Relaxed point defects in GeSn3O8 (Immm)

Each is one defect in a periodic cell, named by the atoms that it adds and removes. Nearby atoms may have rearranged, and its site needn't be the most stable one. Unless it was free, the lattice is the bulk crystal's, which may come from another functional.

O in place of one Sn atom (Ge8O65Sn23, charge -2), loosely relaxed in r2SCAN:
96
Lattice="6.6092 -6.6273 6.2382 6.6092 6.6273 6.2382 -6.6092 -6.6273 6.2382" pbc="T T T"
O -0.086 -1.246 1.424
O -1.343 -3.273 3.126
O 1.344 -3.291 3.13
O 2.009 -0.385 3.099
Ge 3.298 -3.342 3.206
O 3.3 -4.572 4.615
O -3.272 -4.539 4.563
O 3.333 -2.089 4.624
Sn 3.434 0.009 4.613
O 3.258 2.062 4.572
Sn -0.005 -3.312 4.695
O -0.019 -1.235 4.771
O 4.633 -6.613 6.247
O -1.299 -3.296 6.243
O 1.308 -3.27 6.246
Ge 0.048 0.009 6.215
O 2.012 -0.006 6.194
Sn 3.296 3.3 6.234
O 5.298 3.287 6.237
Sn -3.312 -3.431 6.309
Sn 3.304 -3.31 6.281
O 5.301 -3.286 6.269
O 4.68 0.014 6.273
O 0.082 -7.874 7.686
O 0.087 -5.364 7.676
O 6.577 -5.374 7.714
O 0.02 -1.228 7.676
O 6.637 -1.231 7.699
O 6.627 1.269 7.709
Sn 3.259 -6.63 7.793
Sn -0.007 -3.319 7.8
Sn 6.626 -3.311 7.807
Sn 3.309 0.01 7.829
Sn 6.591 3.329 7.802
O 3.295 -4.558 7.925
O 3.305 -2.062 7.928
O 3.309 2.081 7.914
O -4.028 -7.324 8.04
O -3.347 -4.522 7.982
Sn 6.564 -6.652 9.312
Sn -0.024 -6.604 9.343
Ge -3.302 -3.327 9.322
Sn 0.025 0.023 9.348
O 8.629 0.049 9.344
O -1.351 -9.923 9.36
O 1.34 -9.941 9.372
Ge 3.298 -9.926 9.386
O -1.94 -6.641 9.377
O 1.985 -6.626 9.371
O 4.573 -6.629 9.357
O -1.32 -3.298 9.368
O 1.352 -3.296 9.364
Ge 3.3 -3.308 9.378
O 5.252 -3.315 9.366
O 7.93 -3.266 9.371
O 2.019 0.01 9.381
O 4.611 -0.002 9.382
Sn 6.613 0.004 9.366
O 3.297 -4.56 10.828
O 3.297 -2.068 10.824
O 9.925 -2.084 10.801
Sn -0.013 -9.914 10.933
O 3.294 -8.705 10.859
Sn 3.285 -6.648 10.924
Sn 0.006 -3.293 10.925
Sn 6.607 -3.3 10.918
Sn 9.925 -0.023 10.908
O 6.682 -5.388 10.963
O 6.685 -1.255 10.994
O -0.087 -1.244 10.983
Sn 3.327 0.019 11.041
O 6.672 1.272 10.993
O 0.058 -7.857 11.055
O 0.052 -5.352 11.054
O 1.813 0.154 12.305
O 4.731 -0.02 12.431
O 1.289 -9.945 12.475
Ge 0.015 -6.608 12.487
O 1.976 -6.562 12.499
O 4.676 -6.558 12.457
Sn 3.302 -3.284 12.471
O 5.3 -3.305 12.487
O 7.906 -3.335 12.476
O 1.309 -3.24 12.502
Ge 6.53 0.004 12.468
O 8.573 -0.003 12.453
O 6.643 -5.363 13.906
Sn 3.336 -6.608 14.032
Sn 6.615 -3.283 14.043
O 3.317 -8.64 14.12
O 9.902 -2.072 14.145
O 3.319 -4.496 14.157
O 3.34 -2.035 14.266
O 4.621 -6.593 15.58
O 6.459 -5.333 17.207
Ge 6.631 -6.595 18.669

O in place of one Sn atom (Ge8O65Sn23, charge -4), loosely relaxed in r2SCAN:
96
Lattice="6.6092 -6.6273 6.2382 6.6092 6.6273 6.2382 -6.6092 -6.6273 6.2382" pbc="T T T"
Ge 0.022 -0.021 0.022
O -0.056 -1.248 1.459
O -1.281 -3.078 3.022
Ge 3.306 -3.328 3.144
O 1.979 -0.094 3.148
Sn -0.012 -0.018 3.131
O 1.333 -3.339 3.166
O 3.318 -4.563 4.589
O 3.307 -2.066 4.582
O 3.306 2.051 4.591
Sn -0.161 -3.318 4.723
Sn 3.296 -0.001 4.682
O -0.008 -1.223 4.807
O -3.748 -4.842 5.166
O 1.947 -6.587 6.241
O 4.649 -6.611 6.242
O 1.3 -3.329 6.23
Sn 3.291 -3.293 6.239
O 5.282 -3.314 6.247
O 4.652 -0.024 6.245
Sn 3.317 3.306 6.199
O 5.334 3.333 6.231
Ge -0.024 -6.643 6.254
O -1.361 -3.271 6.261
O 1.962 -0.005 6.258
Ge 6.622 -0.004 6.255
O 0.061 -7.893 7.719
O -0.044 -5.411 7.695
O 6.629 -5.404 7.707
Sn -0.105 -3.312 7.749
O 0.003 -1.219 7.716
O 6.598 -1.209 7.719
O 6.554 1.263 7.717
Sn -3.314 -6.558 7.809
Sn 3.298 -6.593 7.797
Sn 6.676 -3.31 7.776
Sn 3.322 0.033 7.821
O 3.352 2.092 7.835
Sn 6.662 3.327 7.793
O 3.312 -4.548 7.898
O 3.281 -2.058 7.914
O -3.317 -4.625 8.048
Ge 3.334 -9.772 9.331
O 4.604 -6.561 9.347
O 1.981 -6.51 9.337
Ge -3.313 -3.327 9.263
O 1.331 -3.337 9.324
O 5.265 -3.316 9.349
O -1.292 -9.954 9.415
O -1.997 -6.719 9.381
Sn -0.01 -6.623 9.37
O -1.327 -3.324 9.39
Ge 3.298 -3.334 9.35
O 7.922 -3.319 9.405
O 4.601 -0.158 9.388
O 2.004 -0.015 9.356
Sn 6.596 0.001 9.381
O 8.591 0.075 9.384
O 3.915 2.158 10.433
O 3.215 -8.609 10.675
O 3.316 -4.582 10.821
O 3.28 -2.134 10.825
O 9.907 -2.059 10.837
Sn 3.285 -6.677 10.928
Sn 0.012 -3.317 10.903
Sn 6.598 -3.324 10.929
Sn 9.909 -0.005 10.921
Sn 0.135 -9.945 10.991
O 0.019 -7.848 11.027
O -0.024 -5.376 11.04
O 6.61 -5.382 11.036
O -0.007 -1.259 11.016
O 6.641 -1.262 11.04
Sn 3.28 -0.101 10.962
O 6.578 1.221 11.035
O 1.319 -9.832 12.534
O 4.644 -6.565 12.489
Ge 6.589 -6.634 12.492
O 1.945 -6.536 12.503
Sn 3.318 -3.361 12.514
O 1.322 -3.34 12.467
O 5.312 -3.309 12.5
O 7.905 -3.333 12.488
O 4.667 -0.17 12.509
O 1.92 -0.272 12.557
O 6.617 -5.376 13.94
Sn 3.304 -6.727 14.055
Sn 6.619 -3.32 14.068
O 9.871 -2.017 14.054
O 3.318 -4.595 14.17
O 3.317 -2.098 14.173
O 3.299 -8.66 14.277
O 4.622 -6.563 15.626
Sn 6.613 -6.613 15.614
O 7.991 -3.383 15.581
O 6.628 -5.411 17.298

O in place of one Sn atom (Ge8O65Sn23, charge -1, atomic moments summing to 0.9 μB), loosely relaxed in r2SCAN:
96
Lattice="6.6092 -6.6273 6.2382 6.6092 6.6273 6.2382 -6.6092 -6.6273 6.2382" pbc="T T T"
O -0.052 -1.256 1.439
O 2.066 -0.334 2.997
O -1.348 -3.292 3.129
O 1.343 -3.306 3.136
Ge 3.288 -3.346 3.221
O -3.302 -4.551 4.584
O 3.301 -4.572 4.622
O 3.31 -2.074 4.613
O 3.246 2.059 4.574
Sn -0.006 -3.317 4.694
O 0.029 -1.228 4.745
Sn 3.422 0.017 4.654
O 4.627 -6.619 6.249
O -1.298 -3.283 6.238
O 1.305 -3.27 6.246
Ge 0.049 0.011 6.214
O 2.009 -0.007 6.205
Sn 3.29 3.3 6.237
O 5.294 3.29 6.243
Sn -3.31 -3.406 6.317
Sn 3.299 -3.309 6.28
O 5.297 -3.3 6.261
O 4.675 0.014 6.283
O 0.052 -7.877 7.692
O 0.079 -5.369 7.681
O 6.584 -5.379 7.703
O 0.017 -1.227 7.673
O 6.632 -1.23 7.696
O 6.627 1.262 7.705
Sn 3.248 -6.637 7.796
Sn -0.012 -3.322 7.799
Sn 6.625 -3.306 7.804
Sn 3.308 0.01 7.843
Sn 6.594 3.312 7.803
O 3.286 -4.564 7.917
O 3.308 -2.06 7.923
O 3.295 2.075 7.921
O -3.353 -4.523 7.973
O -3.746 -7.189 8.08
Sn -0.019 -6.61 9.341
Sn 6.555 -6.637 9.307
Ge -3.308 -3.328 9.319
Sn 0.026 0.013 9.346
O 8.633 0.064 9.337
O -1.371 -9.901 9.363
O 1.329 -9.943 9.372
Ge 3.293 -9.936 9.389
O -1.951 -6.624 9.403
O 1.983 -6.639 9.373
O 4.57 -6.636 9.352
O -1.328 -3.303 9.365
O 1.347 -3.29 9.363
Ge 3.296 -3.312 9.36
O 5.251 -3.327 9.358
O 7.929 -3.26 9.367
O 2.023 -0.003 9.411
O 4.618 0.004 9.383
Sn 6.621 0.005 9.364
O 3.292 -4.572 10.802
O 3.307 -2.07 10.809
O 9.928 -2.087 10.797
Sn -0.01 -9.914 10.934
O 3.297 -8.714 10.857
Sn 3.285 -6.659 10.92
Sn -0.01 -3.303 10.921
Sn 6.608 -3.295 10.914
Sn 9.914 -0.028 10.906
O 0.036 -5.362 11.046
O 6.699 -5.386 10.956
O 6.671 -1.25 10.996
O -0.097 -1.246 10.99
Sn 3.357 0.015 11.037
O 6.662 1.265 11.002
O 0.041 -7.855 11.051
O 4.682 -6.551 12.449
Sn 3.295 -3.309 12.425
O 1.82 0.026 12.368
O 1.289 -9.936 12.476
Ge 0.016 -6.611 12.487
O 1.983 -6.555 12.497
O 1.302 -3.259 12.487
O 5.29 -3.309 12.481
O 7.899 -3.325 12.478
O 4.719 -0.027 12.456
Ge 6.53 0.003 12.47
O 8.57 -0.016 12.455
O 6.648 -5.364 13.91
Sn 3.343 -6.596 14.033
Sn 6.607 -3.288 14.041
O 3.328 -8.626 14.129
O 9.901 -2.079 14.15
O 3.313 -4.445 14.153
O 3.186 -1.997 14.213
O 4.625 -6.546 15.588
O 6.541 -5.353 17.235
Ge 6.586 -6.62 18.685

O in place of one Sn atom (Ge8O65Sn23, charge -3, atomic moments summing to 0.9 μB), loosely relaxed in r2SCAN:
96
Lattice="6.6092 -6.6273 6.2382 6.6092 6.6273 6.2382 -6.6092 -6.6273 6.2382" pbc="T T T"
O -0.055 -1.257 1.469
Ge 3.32 -3.331 3.144
O -1.306 -3.198 3.059
O 1.341 -3.319 3.157
O 1.982 -0.109 3.166
O -2.88 -4.455 4.304
O 3.309 -4.559 4.592
O 3.322 -2.066 4.586
O 3.298 2.047 4.59
Sn -0.071 -3.295 4.726
Sn 3.302 0.002 4.699
O -0.003 -1.213 4.804
O -3.999 -4.788 5.005
Ge -0.013 -6.62 6.248
O 1.952 -6.595 6.236
O 4.652 -6.597 6.236
O -1.338 -3.301 6.211
Sn 3.313 -3.283 6.246
Sn 3.315 3.302 6.185
O 5.332 3.309 6.232
O 1.326 -3.305 6.252
O 5.301 -3.322 6.251
O 1.965 -0.002 6.274
O 4.652 -0.005 6.265
Ge 6.63 -0.007 6.257
Ge 6.615 6.6 6.261
O 0.012 -7.881 7.699
O -0.026 -5.404 7.695
O 6.648 -5.408 7.701
Sn -0.12 -3.312 7.737
O -0.001 -1.219 7.72
O 6.586 -1.22 7.723
O 6.579 1.254 7.717
Sn -3.317 -6.586 7.844
Sn 3.304 -6.578 7.794
Sn 6.698 -3.318 7.769
Sn 3.315 0.035 7.835
Sn 6.641 3.316 7.798
O 3.312 -4.543 7.893
O 3.313 -2.048 7.933
O 3.334 2.114 7.879
O -3.335 -4.643 8.034
Ge 3.336 -9.718 9.275
O 1.988 -6.551 9.33
O 4.612 -6.558 9.341
Ge -3.308 -3.337 9.25
O 1.338 -3.327 9.321
O 5.271 -3.331 9.342
O -1.292 -9.961 9.415
O -1.99 -6.707 9.396
Sn -0.003 -6.624 9.366
Sn 6.604 -6.628 9.372
O -1.322 -3.347 9.387
Ge 3.3 -3.35 9.35
O 7.927 -3.308 9.401
O 2.013 -0.015 9.4
O 4.585 -0.046 9.422
Sn 6.601 0.001 9.38
O 8.592 0.047 9.381
O 3.267 -8.62 10.658
O 3.302 -4.601 10.818
O 3.308 -2.168 10.836
O 9.92 -2.066 10.831
Sn 3.295 -6.687 10.92
Sn 0.018 -3.328 10.902
Sn 6.599 -3.32 10.926
Sn 9.91 -0.013 10.911
Sn 0.124 -9.936 10.986
O 0.011 -7.851 11.03
O -0.004 -5.384 11.04
O 6.621 -5.376 11.042
O -0.008 -1.265 11.024
O 6.599 -1.253 11.043
Sn 3.275 -0.172 10.993
O 6.595 1.233 11.027
O 1.344 -9.843 12.513
O 1.954 -6.566 12.498
O 4.648 -6.564 12.49
Ge 6.589 -6.627 12.497
Sn 3.313 -3.405 12.523
O 1.319 -3.332 12.475
O 5.307 -3.33 12.496
O 7.906 -3.313 12.487
O 4.638 -0.069 12.495
O 1.931 -0.253 12.551
O 6.636 -5.374 13.953
O 9.912 -1.998 14.017
Sn 3.307 -6.742 14.058
Sn 6.614 -3.313 14.059
O 3.312 -4.609 14.181
O 3.336 -2.104 14.165
O 3.334 -8.673 14.271
O 4.623 -6.557 15.625
Sn 6.608 -6.621 15.619
O 7.989 -3.313 15.567
O 6.643 -5.41 17.296

O in place of one Sn atom (Ge8O65Sn23, charge +1, atomic moments summing to 0.8 μB), loosely relaxed in r2SCAN:
96
Lattice="6.6092 -6.6273 6.2382 6.6092 6.6273 6.2382 -6.6092 -6.6273 6.2382" pbc="T T T"
O -0.087 -1.241 1.456
O 1.972 0.111 2.726
O -1.351 -3.297 3.128
O -3.289 -4.567 4.601
O 3.307 -4.576 4.603
O 3.257 -2.08 4.581
Sn 3.427 -0.022 4.615
O 3.296 2.044 4.551
Sn 0.024 -3.325 4.676
O 0.086 -1.236 4.719
O -1.291 -3.257 6.223
O 1.297 -3.305 6.248
O 5.29 -3.305 6.241
Ge 0.056 -0.007 6.226
O 2.01 0.004 6.169
O 5.302 3.317 6.24
O 4.517 -6.65 6.26
Ge 6.342 -6.625 6.27
Sn 3.288 -3.305 6.271
O 4.663 -0.01 6.255
Sn 3.302 3.279 6.255
O -4.636 -6.512 6.614
O 0.07 -7.9 7.69
O 0.032 -5.377 7.696
O 6.464 -5.376 7.693
O 6.635 -1.251 7.682
O 0.06 -1.242 7.696
O 6.627 1.245 7.679
Sn 3.146 -6.633 7.821
O -3.948 -6.339 7.777
Sn -0.011 -3.329 7.807
Sn 6.584 -3.293 7.804
Sn 3.295 -0.007 7.811
Sn 6.594 3.294 7.804
O 3.274 -4.559 7.924
O -3.086 -4.455 7.928
O 3.297 -2.065 7.928
O 3.311 2.055 7.918
O -2.046 -6.746 9.284
Sn -0.093 -6.646 9.335
O 4.499 -6.635 9.347
Sn 6.463 -6.624 9.336
O 7.969 -3.363 9.334
O 4.654 -0.009 9.312
Sn 6.646 -0.001 9.332
O 8.646 -0.013 9.306
O 7.972 3.306 9.333
O 1.918 -6.616 9.402
O -1.328 -3.254 9.4
O 1.345 -3.28 9.379
Ge 3.291 -3.305 9.377
O 5.253 -3.315 9.375
Ge 9.918 -3.275 9.407
Sn 0.059 -0.011 9.389
Ge 3.296 3.305 9.36
Ge 9.95 3.254 9.411
O 2.064 0.007 9.462
O 3.277 -8.691 10.801
O 3.296 -4.544 10.83
O 9.89 -2.077 10.838
Sn 0.014 -9.94 10.947
Sn 3.248 -6.613 10.927
Sn 0.03 -3.322 10.948
Sn 6.629 -3.307 10.914
O 3.296 -2.051 10.86
Sn 9.851 -0.012 10.901
O 0.019 -7.885 11.042
O -0.009 -5.385 11.033
O 6.656 -5.395 10.972
O 6.675 -1.263 10.969
Sn 3.506 0.004 10.958
O 6.647 1.253 10.974
O 0.047 -1.225 11.108
Sn 3.314 -9.908 12.449
O 4.693 -6.647 12.438
O 1.315 -10.005 12.515
Ge 0.003 -6.633 12.474
O 1.983 -6.635 12.51
O 7.921 -3.365 12.471
O 1.331 -3.279 12.523
Sn 3.337 -3.312 12.495
O 5.328 -3.33 12.485
O 4.736 -0.047 12.465
Ge 6.552 -0.012 12.464
O 8.517 0.008 12.45
O 6.655 -5.4 13.937
Sn 3.388 -6.629 14.029
Sn 6.636 -3.319 14.044
O 9.875 -2.082 14.146
O 3.331 -8.702 14.153
O 3.352 -4.577 14.151
O 3.245 -2.102 14.252
O 4.647 -6.648 15.638
O 7.959 -3.367 15.622
O 5.28 -3.34 15.616
O 6.613 -5.403 17.332

Ge in place of one O atom (Ge9O63Sn24, charge +2), loosely relaxed in r2SCAN:
96
Lattice="6.6092 -6.6273 6.2382 6.6092 6.6273 6.2382 -6.6092 -6.6273 6.2382" pbc="T T T"
O 0.111 -1.359 1.598
O 2.026 -0.028 3.11
Sn 0.012 -0.026 3.182
O -3.361 -4.608 4.595
O 3.332 -4.593 4.552
O 3.368 -2.099 4.609
O 3.322 2.05 4.565
Sn 0.018 -3.336 4.701
Sn 3.309 -0.021 4.689
O 0.023 -1.272 4.808
O 4.523 -6.52 6.237
Ge 6.149 -5.72 6.238
O 5.385 -3.703 6.237
O 1.33 -3.353 6.238
Sn 3.322 -3.374 6.238
Sn -3.304 -3.339 6.237
O -1.302 -3.348 6.237
Ge 0.019 -0.013 6.238
O 1.971 -0.01 6.238
O 4.67 0.039 6.238
Sn 3.332 3.282 6.238
O 5.35 3.289 6.238
O 0.013 -7.881 7.69
O 0.011 -5.4 7.686
O 0.022 -1.272 7.667
O 6.57 -1.211 7.667
O 6.681 1.238 7.683
Sn -3.212 -6.663 7.825
Sn 3.239 -6.665 7.836
Sn 0.018 -3.337 7.774
Sn 3.31 -0.021 7.788
O -3.36 -4.609 7.879
O 3.332 -4.594 7.923
Sn 6.648 -3.19 7.866
O 3.37 -2.1 7.866
O 3.32 2.05 7.91
Sn 6.584 3.239 7.851
O 6.523 -5.208 7.978
O 1.382 -9.873 9.317
O -1.341 -9.848 9.318
O 4.613 -6.692 9.349
Sn 0.012 -6.627 9.339
O -1.354 -3.378 9.315
O 1.363 -3.384 9.33
Sn 0.011 -0.027 9.293
O 4.636 -0.004 9.329
O 8.602 -0.045 9.314
O 1.994 -6.673 9.399
O -1.972 -6.633 9.388
Ge -3.298 -3.333 9.361
Ge 3.317 -3.336 9.351
O 5.268 -3.221 9.396
O 7.992 -3.247 9.396
O 2.024 -0.031 9.363
Sn 6.62 0.001 9.375
O 5.255 3.248 9.399
O 7.973 3.245 9.383
Ge 3.311 3.294 9.353
Sn 0.04 -9.817 10.848
O 3.299 -8.736 10.818
O 3.294 -4.586 10.824
O 3.294 -2.098 10.81
O 9.976 -2.087 10.826
Sn 3.335 -6.664 10.922
Sn -0.025 -3.388 10.863
Sn 6.631 -3.326 10.934
O 0.109 -1.358 10.878
Sn 3.391 -0.037 10.889
Sn 9.846 -0.037 10.878
O -0.038 -7.838 11.047
O 0.072 -5.39 11.031
O 6.619 -5.393 11.042
O 6.622 -1.253 11.024
O 6.621 1.227 11.029
O 1.273 -10.013 12.477
O 1.977 -6.663 12.476
O 4.669 -6.65 12.476
Ge 0.016 -6.602 12.476
Sn 3.344 -3.363 12.476
O 5.326 -3.312 12.475
O 7.941 -3.32 12.476
O 1.304 -2.982 12.476
Ge 1.011 -0.875 12.475
O 4.684 -0.017 12.475
Ge 6.642 -0.022 12.476
O 8.554 -0.022 12.477
O 6.618 -5.393 13.91
Sn 3.335 -6.664 14.031
Sn 6.631 -3.325 14.017
O 3.297 -8.737 14.134
O 3.296 -4.585 14.129
O 3.294 -2.096 14.141
O 9.977 -2.087 14.126
O 4.612 -6.693 15.604
Ge 3.317 -3.336 15.601
O 6.529 -5.209 16.974

Ge in place of one O atom (Ge9O63Sn24, charge +4), loosely relaxed in r2SCAN:
96
Lattice="6.6092 -6.6273 6.2382 6.6092 6.6273 6.2382 -6.6092 -6.6273 6.2382" pbc="T T T"
O 0.038 -1.155 1.422
O -1.329 -3.266 3.103
O 1.343 -3.263 3.133
O 1.974 0.079 3.102
Sn 0.022 -0.151 3.227
O 3.342 -2.029 4.549
O -3.263 -4.554 4.584
O 3.348 -4.524 4.591
O 3.368 2.078 4.563
Sn -0.013 -3.354 4.685
Sn 3.301 0.037 4.681
O -0.029 -1.302 4.842
O -4.648 -6.591 6.229
O 1.31 -3.372 6.238
Sn -3.258 -3.295 6.228
Sn 3.27 -3.204 6.186
O 1.95 -0.03 6.227
O 4.636 0.005 6.248
Sn 3.315 3.273 6.224
O 5.32 3.372 6.247
O -1.286 -3.321 6.253
Ge -0.012 -0.016 6.267
O 4.639 -6.472 6.389
O 5.34 -3.5 6.427
O 0.076 -7.903 7.695
O 0.02 -5.435 7.701
Ge 5.226 -5.053 7.726
O 0.011 -1.278 7.682
O 6.588 -1.096 7.697
O 6.617 1.294 7.681
Sn 2.997 -6.823 7.795
Sn -3.299 -6.609 7.807
Sn 0.013 -3.358 7.788
Sn 6.941 -2.974 7.849
Sn 3.282 0.013 7.801
Sn 6.633 3.321 7.786
O 3.411 -4.64 7.854
O -3.296 -4.541 7.9
O 3.302 -2.097 7.914
O 3.307 2.059 7.909
O 4.6 -6.525 9.205
O 5.332 -3.437 9.214
O 1.36 -3.374 9.347
O -1.325 -3.302 9.333
Sn -0.007 -0.018 9.299
O 4.61 -0.004 9.329
Sn -0.056 -6.696 9.373
O -2.027 -6.634 9.36
O 1.949 -6.604 9.437
O 8.014 -3.363 9.449
Ge -3.231 -3.301 9.369
Ge 3.238 -3.243 9.405
O 1.995 -0.017 9.376
O 8.594 0.026 9.37
Sn 6.599 0.102 9.389
Ge 3.309 3.274 9.371
O 3.329 -8.675 10.791
O 3.367 -4.531 10.783
O 3.346 -2.047 10.817
O 9.975 -2.042 10.835
Sn -0.021 -9.993 10.929
Sn 3.331 -6.601 10.921
Sn -0.016 -3.383 10.908
Sn 6.579 -3.35 10.94
O -0.022 -1.326 10.925
Sn 3.345 0.022 10.894
Sn 9.927 0.031 10.895
O -0.04 -5.406 10.997
O 6.559 -5.429 11.019
O 6.551 -1.267 10.982
O -0.049 -7.922 11.084
O 6.557 1.242 11.059
Ge 0.134 -0.206 12.31
O 1.308 -3.259 12.446
O 8.517 -0.022 12.392
O 1.324 -10.076 12.461
Ge -0.016 -6.555 12.456
O 1.946 -6.597 12.453
O 4.639 -6.642 12.489
Sn 3.312 -3.301 12.492
O 5.308 -3.321 12.499
O 7.921 -3.347 12.459
O 4.633 -0.029 12.488
Ge 6.551 -0.041 12.471
O 6.619 -5.395 13.92
Sn 3.271 -6.6 14.036
Sn 6.641 -3.344 14.038
O 3.164 -8.69 14.141
O 3.283 -4.542 14.146
O 9.89 -2.136 14.144
O 3.291 -2.047 14.146
O 4.603 -6.627 15.578
O 7.955 -3.354 15.632
Ge 3.315 -3.302 15.579
O 5.276 -3.326 15.602
O 6.562 -5.454 17.289

Ge in place of one O atom (Ge9O63Sn24, charge +6), loosely relaxed in r2SCAN:
96
Lattice="6.6092 -6.6273 6.2382 6.6092 6.6273 6.2382 -6.6092 -6.6273 6.2382" pbc="T T T"
O 0.041 -1.088 1.408
O -1.312 -3.277 3.085
O 1.351 -3.25 3.131
O 1.973 0.085 3.135
Sn 0 -0.003 3.203
Ge 3.405 3.332 3.224
O 3.336 -1.988 4.507
O -3.214 -4.561 4.557
O 3.28 -4.495 4.614
O 3.379 2.101 4.639
Sn -0.019 -3.31 4.659
Sn 3.289 0.062 4.697
O -0.075 -1.231 4.804
O -4.586 -6.598 6.219
Sn -3.225 -3.315 6.165
O -1.29 -3.303 6.237
O 1.258 -3.303 6.244
Sn 3.19 -3.068 6.163
O 1.931 -0.06 6.243
Ge 6.561 0.011 6.243
O -1.979 -6.607 6.276
Ge -0.078 -6.625 6.26
O 4.604 -0.054 6.279
Sn 3.347 3.305 6.287
O 5.33 3.402 6.307
O 4.598 -6.432 6.413
O 5.238 -3.465 6.365
Ge 4.999 -4.953 7.367
O 0.062 -7.877 7.729
O 0.018 -5.403 7.72
O -0.029 -1.274 7.694
O 6.53 -1.247 7.734
O 6.616 1.242 7.68
Sn 2.943 -6.828 7.844
Sn -3.307 -6.598 7.84
Sn -0.047 -3.343 7.782
Sn 7.486 -2.937 7.844
Sn 3.25 0.038 7.823
Sn 6.668 3.309 7.8
O 3.317 -4.558 7.884
O -3.431 -4.488 7.931
O 3.316 2.068 7.931
O 3.312 -2.104 7.992
O 6.547 -4.864 8.172
O 4.584 -6.444 9.15
Ge -3.317 -9.921 9.339
O -1.368 -3.296 9.337
O 4.598 -0.014 9.323
O 1.337 -9.984 9.426
Sn -0.073 -6.676 9.401
O -2.036 -6.546 9.377
O 1.224 -3.404 9.374
Ge 2.986 -3.214 9.439
O 1.971 -0.013 9.404
O 8.561 -0.013 9.359
Sn 6.572 0.076 9.387
Ge 3.317 3.28 9.377
O 1.927 -6.553 9.486
O 8.048 -3.247 9.663
O 3.432 -4.48 10.733
O 3.368 -8.661 10.772
O 3.339 -2.04 10.805
Sn -0.065 -9.988 10.93
Sn 3.359 -6.59 10.91
O 10.025 -2.007 10.897
O -0.024 -1.362 10.892
Sn 3.372 0.033 10.894
Sn 9.864 0.067 10.89
O -0.086 -5.42 11.043
Sn -0.093 -3.415 10.953
O 6.5 -1.272 11.002
O -0.086 -7.933 11.09
O 6.542 -5.344 11.057
Sn 6.701 -3.306 11.122
O 6.57 1.252 11.056
O 1.377 -10.1 12.307
Ge 0.26 -0.29 12.272
O 1.933 -6.631 12.444
O 1.31 -3.247 12.434
O 8.499 -0.028 12.417
O 4.621 -6.623 12.5
Ge 6.579 -6.637 12.511
Sn 3.32 -3.273 12.497
O 5.312 -3.292 12.544
O 7.973 -3.299 12.61
O 6.608 -5.384 13.931
Sn 3.24 -6.566 14.029
O 2.983 -8.713 14.131
O 3.254 -4.525 14.138
Sn 6.619 -3.326 14.114
O 9.913 -2.116 14.187
O 3.305 -2.033 14.151
Sn 6.569 -6.632 15.542
O 4.561 -6.632 15.581
O 5.238 -3.366 15.626
O 6.525 -5.486 17.361

Ge in place of one O atom (Ge9O63Sn24, charge +3, atomic moments summing to 0.8 μB), loosely relaxed in r2SCAN:
96
Lattice="6.6092 -6.6273 6.2382 6.6092 6.6273 6.2382 -6.6092 -6.6273 6.2382" pbc="T T T"
O 0.062 -1.334 1.541
O 2.028 -0.058 3.108
Ge 3.311 3.297 3.126
Sn 0.016 -0.038 3.175
O -3.371 -4.604 4.597
O 3.316 -4.598 4.561
O 3.385 -2.103 4.609
O 3.312 2.05 4.564
Sn 0.011 -3.336 4.701
Sn 3.306 -0.019 4.698
O 0.01 -1.274 4.805
O 4.527 -6.554 6.238
Ge 6.045 -5.626 6.238
O 5.386 -3.748 6.237
O -1.306 -3.352 6.238
Sn 3.3 -3.371 6.238
Sn -3.301 -3.326 6.238
O 1.317 -3.349 6.238
Ge 0.017 -0.013 6.238
O 1.966 -0.027 6.238
O 4.67 0.046 6.238
Sn 3.326 3.281 6.238
O 5.345 3.271 6.237
O -0.021 -7.881 7.69
O -0.001 -5.404 7.684
O 0.009 -1.274 7.67
O 6.561 -1.21 7.665
O 6.695 1.241 7.682
Sn 3.224 -6.67 7.837
Sn 0.01 -3.336 7.774
Sn 3.306 -0.02 7.778
Sn -3.191 -6.645 7.858
O 6.645 -5.245 7.909
O -3.372 -4.604 7.878
O 3.317 -4.598 7.914
Sn 6.674 -3.182 7.872
O 3.385 -2.104 7.866
O 3.312 2.05 7.911
Sn 6.563 3.237 7.854
O -1.333 -9.902 9.335
O 1.385 -9.87 9.311
O 4.619 -6.657 9.334
Sn 0.017 -6.625 9.343
O -1.36 -3.376 9.313
O 1.353 -3.35 9.338
Ge 3.315 -3.336 9.348
O 8.604 -0.051 9.309
Sn 0.016 -0.038 9.3
O 4.645 0.007 9.303
Ge 3.312 3.297 9.35
O 1.995 -6.678 9.405
O -1.964 -6.62 9.412
O 5.277 -3.272 9.379
O 7.994 -3.243 9.403
O 2.028 -0.058 9.366
Sn 6.625 0.002 9.371
O 5.25 3.252 9.4
O 7.963 3.28 9.375
Sn 0.066 -9.81 10.842
O 3.305 -8.731 10.812
O 3.283 -4.577 10.818
O 3.303 -2.083 10.821
O 9.982 -2.086 10.826
Sn 3.344 -6.66 10.923
Sn -0.046 -3.391 10.859
Sn 6.632 -3.332 10.934
O 0.061 -1.334 10.933
Sn 3.416 -0.019 10.857
Sn 9.832 -0.043 10.877
O -0.048 -7.837 11.048
O 0.086 -5.386 11.033
O 6.635 -5.398 11.032
O 6.589 -1.254 11.024
O 6.609 1.224 11.031
O 1.276 -9.965 12.476
O 1.983 -6.663 12.476
Ge 0.022 -6.598 12.476
O 4.675 -6.632 12.476
Sn 3.357 -3.371 12.476
O 5.331 -3.336 12.476
O 7.938 -3.305 12.476
O 1.308 -2.969 12.475
Ge 1.067 -0.988 12.475
O 4.634 -0.005 12.476
Ge 6.636 -0.026 12.476
O 8.547 -0.036 12.476
O 6.635 -5.398 13.92
Sn 3.344 -6.66 14.029
Sn 6.632 -3.332 14.017
O 3.305 -8.731 14.14
O 3.283 -4.576 14.134
O 3.304 -2.081 14.13
O 9.982 -2.086 14.126
O 4.618 -6.656 15.618
Ge 3.315 -3.335 15.604
O 6.649 -5.246 17.044
